Relaxed surfaces of Ti2WO6 (P42/mnm)

Miller indices refer to the conventional cell with roughly a = 4.7 Å, c = 8.8 Å. A slab's termination, or an adsorbate's site, needn't be the most stable one. Unless it was free, the lattice is the bulk crystal's, which may come from another functional.

A (110) slab with NH3 added as an adsorbate (H3NO36Ti12W6), relaxed in r2SCAN with the first 33 atoms held:
58
Lattice="6.6492 0 0 0 8.713 0 0 0 24.1917" pbc="T T F"
O 0 0 6.26
O 0 2.923 6.251
O 0 5.79 6.251
O 2.03 1.417 7.263
O 4.619 1.417 7.263
O 2.025 4.356 7.325
O 4.624 4.356 7.325
O 2.03 7.296 7.263
O 4.619 7.296 7.263
Ti 0 1.411 7.373
W 0 4.356 7.386
Ti 0 7.302 7.373
Ti 3.325 2.849 7.564
Ti 3.325 5.864 7.564
W 3.325 0 7.764
O 0 2.945 8.808
O 0 5.768 8.808
O 0 0 8.87
O 3.325 2.947 9.393
O 3.325 5.766 9.393
O 3.325 0 9.528
W 0 0 10.846
O 1.402 1.427 10.846
O 5.247 1.427 10.846
Ti 3.325 1.693 10.846
Ti 0 2.844 10.846
O 1.35 4.356 10.846
W 3.325 4.356 10.846
O 5.299 4.356 10.846
Ti 0 5.869 10.846
Ti 3.325 7.02 10.846
O 1.402 7.286 10.846
O 5.247 7.286 10.846
O 3.329 8.712 12.223
O 3.332 2.961 12.283
O 3.334 5.754 12.286
O 6.637 8.696 12.816
O 6.642 2.962 12.881
O 6.641 5.768 12.883
W 3.321 8.628 14.028
Ti 3.321 2.911 14.098
Ti 3.328 5.902 14.102
O 2.035 1.446 14.28
O 4.601 1.433 14.328
Ti 6.644 1.436 14.285
W 6.647 4.37 14.311
Ti 6.644 7.311 14.294
O 2.021 4.336 14.376
O 4.627 4.334 14.385
O 1.971 7.223 14.419
O 4.663 7.242 14.477
O 0.034 0.024 15.431
O 0.002 2.91 15.442
O 0.001 5.784 15.455
N 3.134 0.035 16.354
H 2.137 0.126 16.54
H 3.622 0.839 16.732
H 3.484 7.931 16.84

A (110) slab with NH3 added as an adsorbate (H3NO36Ti12W6), relaxed in r2SCAN with the first 33 atoms held:
58
Lattice="6.6492 0 0 0 8.713 0 0 0 24.1917" pbc="T T F"
O 0 0 6.26
O 0 2.923 6.251
O 0 5.79 6.251
O 2.03 1.417 7.263
O 4.619 1.417 7.263
O 2.025 4.356 7.325
O 4.624 4.356 7.325
O 2.03 7.296 7.263
O 4.619 7.296 7.263
Ti 0 1.411 7.373
W 0 4.356 7.386
Ti 0 7.302 7.373
Ti 3.325 2.849 7.564
Ti 3.325 5.864 7.564
W 3.325 0 7.764
O 0 2.945 8.808
O 0 5.768 8.808
O 0 0 8.87
O 3.325 2.947 9.393
O 3.325 5.766 9.393
O 3.325 0 9.528
W 0 0 10.846
O 1.402 1.427 10.846
O 5.247 1.427 10.846
Ti 3.325 1.693 10.846
Ti 0 2.844 10.846
O 1.35 4.356 10.846
W 3.325 4.356 10.846
O 5.299 4.356 10.846
Ti 0 5.869 10.846
Ti 3.325 7.02 10.846
O 1.402 7.286 10.846
O 5.247 7.286 10.846
O 3.331 8.705 12.12
O 3.328 2.948 12.296
O 3.329 5.762 12.287
O 6.645 8.686 12.82
O 6.647 2.965 12.873
O 0.001 5.799 12.882
W 3.329 8.629 13.888
Ti 3.33 5.943 14.108
Ti 3.327 2.958 14.209
Ti 0.003 1.42 14.291
O 2.062 1.37 14.271
O 4.589 1.374 14.296
W 0.006 4.374 14.279
O 2.012 4.372 14.339
Ti 0.002 7.311 14.333
O 4.643 4.362 14.361
O 2.008 7.31 14.507
O 4.65 7.31 14.513
O 0.007 0.046 15.44
O 0.025 2.911 15.431
O 0.004 5.786 15.449
N 3.176 2.796 16.459
H 2.198 2.615 16.668
H 3.732 2.023 16.806
H 3.461 3.625 16.966
